Relaxed crystal structures

Hf4CuSi4 (C2/m), relaxed in r2SCAN:
{"group": "C2/m", "cell": {"a": 9.852, "b": 3.76, "c": 16.404, "beta": 105.44}, "sites": [["Hf", "4i", 0.1712, 0, 0.0581], ["Hf", "4i", 0.9323, 0, 0.1756], ["Hf", "4i", 0.2766, 0, 0.2906], ["Hf", "4i", 0.027, 0, 0.4051], ["Cu", "4i", 0.7429, 0, 0.4167], ["Si", "4i", 0.4468, 0, 0.0584], ["Si", "4i", 0.6576, 0, 0.1754], ["Si", "4i", 0.5565, 0, 0.2927], ["Si", "4i", 0.3721, 0, 0.4663]]}
